Relaxed structures: P4/nmm NdOCl(001) on F-43m GaP(110)

4 cells of NdOCl(001) on 3 of GaP(110), with [110] along [001]; the film is strained by +1.1% and −4.7% in the plane and +2.4% along its normal. The learned potential PET-MAD placed the film on the substrate, for up to three pairs of terminations. DFT then relaxed up to 6 Å on each side of the interface, with the rest of the substrate held and the rest of the film rigid, and the same atoms of each slab alone.

The interface (24 Cl, 30 Ga, 24 Nd, 24 O and 30 P atoms), relaxed in r2SCAN+rVV10:
132
Lattice="0 5.4344 0 -11.5282 0 0 0 0 53.76" pbc="T T F"
P -7.692 1.202 6.789
P -3.849 1.202 6.789
P -0.006 1.202 6.789
Ga -9.613 2.338 7.389
Ga -5.77 2.338 7.389
Ga -1.927 2.338 7.389
Ga -7.686 0.001 8.838
Ga -3.843 0.001 8.838
Ga -0.001 0.001 8.838
P -9.609 4.078 8.924
P -5.766 4.078 8.924
P -1.923 4.078 8.924
P -7.686 1.336 10.815
P -3.843 1.336 10.815
P -0.001 1.336 10.815
Ga -9.606 2.704 10.853
Ga -5.763 2.704 10.853
Ga -1.92 2.704 10.853
Ga -7.685 0 12.751
Ga -3.843 0 12.751
Ga 0 0 12.751
P -9.607 4.076 12.751
P -5.764 4.076 12.751
P -1.921 4.076 12.751
P -7.685 1.359 14.673
P -3.843 1.359 14.673
P 0 1.359 14.673
Ga -9.607 2.717 14.673
Ga -5.764 2.717 14.673
Ga -1.921 2.717 14.673
Ga -7.685 0 16.594
Ga -3.843 0 16.594
Ga 0 0 16.594
P -9.607 4.076 16.594
P -5.764 4.076 16.594
P -1.921 4.076 16.594
P -7.685 1.359 18.515
P -3.843 1.359 18.515
P 0 1.359 18.515
Ga -9.607 2.717 18.515
Ga -5.764 2.717 18.515
Ga -1.921 2.717 18.515
Ga -11.527 5.419 20.415
Ga -7.685 5.426 20.424
Ga -3.845 5.423 20.42
P -9.608 4.056 20.453
P -5.765 4.058 20.455
P -1.92 4.056 20.451
P 0 1.346 22.354
P -7.688 1.383 22.351
P -3.841 1.369 22.35
Ga -9.618 2.727 22.429
Ga -5.761 2.737 22.437
Ga -1.914 2.716 22.415
Ga -0.003 5.033 23.884
Ga -7.698 5.084 23.885
Ga -3.829 5.064 23.88
P -9.599 3.911 24.481
P -1.926 3.885 24.469
P -5.769 3.958 24.467
Cl -11.198 2.534 27.514
Cl -8.22 5.333 27.485
Cl -2.562 5.337 27.535
Cl -5.357 2.512 27.579
Nd -8.267 2.567 28.934
Nd -2.52 2.567 28.946
Nd -11.166 5.289 28.942
Nd -5.386 5.288 28.955
O -9.715 1.21 30.149
O -9.715 3.929 30.14
O -6.84 1.21 30.171
O -3.95 1.208 30.188
O -1.07 1.209 30.167
O -6.84 3.926 30.158
O -3.95 3.927 30.173
O -1.07 3.93 30.156
Nd -11.155 2.57 31.367
Nd -5.396 2.569 31.382
Nd -8.278 5.285 31.373
Nd -2.509 5.284 31.387
Cl -8.276 2.568 32.736
Cl -2.511 2.568 32.736
Cl -11.158 5.286 32.736
Cl -5.394 5.286 32.736
Cl -11.158 2.57 34.499
Cl -5.394 2.57 34.499
Cl -8.276 5.287 34.499
Cl -2.512 5.287 34.499
Nd -8.278 2.569 35.858
Nd -2.514 2.569 35.858
Nd -11.161 5.286 35.858
Nd -5.396 5.286 35.858
O -9.721 1.211 37.08
O -6.837 1.211 37.083
O -3.957 1.211 37.08
O -1.073 1.211 37.083
O -9.719 3.928 37.083
O -6.839 3.928 37.08
O -3.955 3.928 37.083
O -1.075 3.928 37.08
Nd -11.159 2.571 38.304
Nd -5.395 2.571 38.304
Nd -8.277 5.288 38.304
Nd -2.513 5.288 38.304
Cl -8.276 2.568 39.664
Cl -2.511 2.568 39.664
Cl -11.158 5.286 39.664
Cl -5.394 5.286 39.664
Cl -11.158 2.57 41.427
Cl -5.394 2.57 41.427
Cl -8.276 5.287 41.427
Cl -2.512 5.287 41.427
Nd -8.281 2.571 42.844
Nd -2.517 2.571 42.844
Nd -11.163 5.288 42.844
Nd -5.399 5.288 42.844
O -9.718 1.211 44.112
O -6.833 1.212 44.114
O -3.954 1.211 44.112
O -1.069 1.212 44.114
O -9.715 3.929 44.114
O -6.837 3.929 44.112
O -3.951 3.929 44.114
O -1.072 3.929 44.112
Nd -11.159 2.569 45.387
Nd -5.395 2.569 45.387
Nd -8.277 5.286 45.387
Nd -2.513 5.286 45.387
Cl -8.276 2.568 46.857
Cl -2.512 2.568 46.857
Cl -11.158 5.285 46.857
Cl -5.394 5.285 46.857

The strained slab of P4/nmm NdOCl(001) alone (24 Cl, 24 Nd and 24 O atoms), relaxed in r2SCAN+rVV10:
72
Lattice="0 5.4344 0 -11.5282 0 0 0 0 33.6" pbc="T T F"
Cl -11.158 2.564 7.213
Cl -5.394 2.564 7.213
Cl -8.276 5.282 7.213
Cl -2.512 5.282 7.213
Nd -8.276 2.564 8.656
Nd -2.512 2.564 8.656
Nd -11.159 5.282 8.656
Nd -5.394 5.282 8.656
O -9.717 1.206 9.873
O -6.835 1.206 9.873
O -3.953 1.206 9.873
O -1.071 1.206 9.873
O -9.717 3.923 9.873
O -6.835 3.923 9.873
O -3.953 3.923 9.873
O -1.071 3.923 9.873
Nd -11.158 2.564 11.091
Nd -5.394 2.564 11.091
Nd -8.276 5.282 11.091
Nd -2.512 5.282 11.091
Cl -8.276 2.564 12.454
Cl -2.512 2.564 12.454
Cl -11.158 5.282 12.454
Cl -5.394 5.282 12.454
Cl -11.158 2.566 14.217
Cl -5.394 2.566 14.217
Cl -8.276 5.283 14.217
Cl -2.512 5.283 14.217
Nd -8.279 2.565 15.575
Nd -2.515 2.565 15.575
Nd -11.161 5.282 15.575
Nd -5.397 5.282 15.575
O -9.721 1.207 16.797
O -6.837 1.207 16.8
O -3.957 1.207 16.797
O -1.073 1.207 16.8
O -9.719 3.924 16.8
O -6.839 3.924 16.797
O -3.955 3.924 16.8
O -1.075 3.924 16.797
Nd -11.16 2.567 18.021
Nd -5.396 2.567 18.021
Nd -8.278 5.284 18.021
Nd -2.514 5.284 18.021
Cl -8.276 2.564 19.381
Cl -2.512 2.564 19.381
Cl -11.158 5.282 19.381
Cl -5.394 5.282 19.381
Cl -11.158 2.566 21.145
Cl -5.394 2.566 21.145
Cl -8.276 5.283 21.145
Cl -2.512 5.283 21.145
Nd -8.281 2.567 22.562
Nd -2.517 2.567 22.562
Nd -11.163 5.284 22.562
Nd -5.399 5.284 22.562
O -9.719 1.207 23.829
O -6.833 1.207 23.831
O -3.955 1.207 23.829
O -1.069 1.207 23.831
O -9.716 3.925 23.831
O -6.837 3.924 23.829
O -3.951 3.925 23.831
O -1.073 3.924 23.829
Nd -11.159 2.565 25.105
Nd -5.395 2.565 25.105
Nd -8.277 5.282 25.105
Nd -2.513 5.282 25.105
Cl -8.277 2.564 26.575
Cl -2.512 2.564 26.575
Cl -11.159 5.281 26.575
Cl -5.394 5.281 26.575
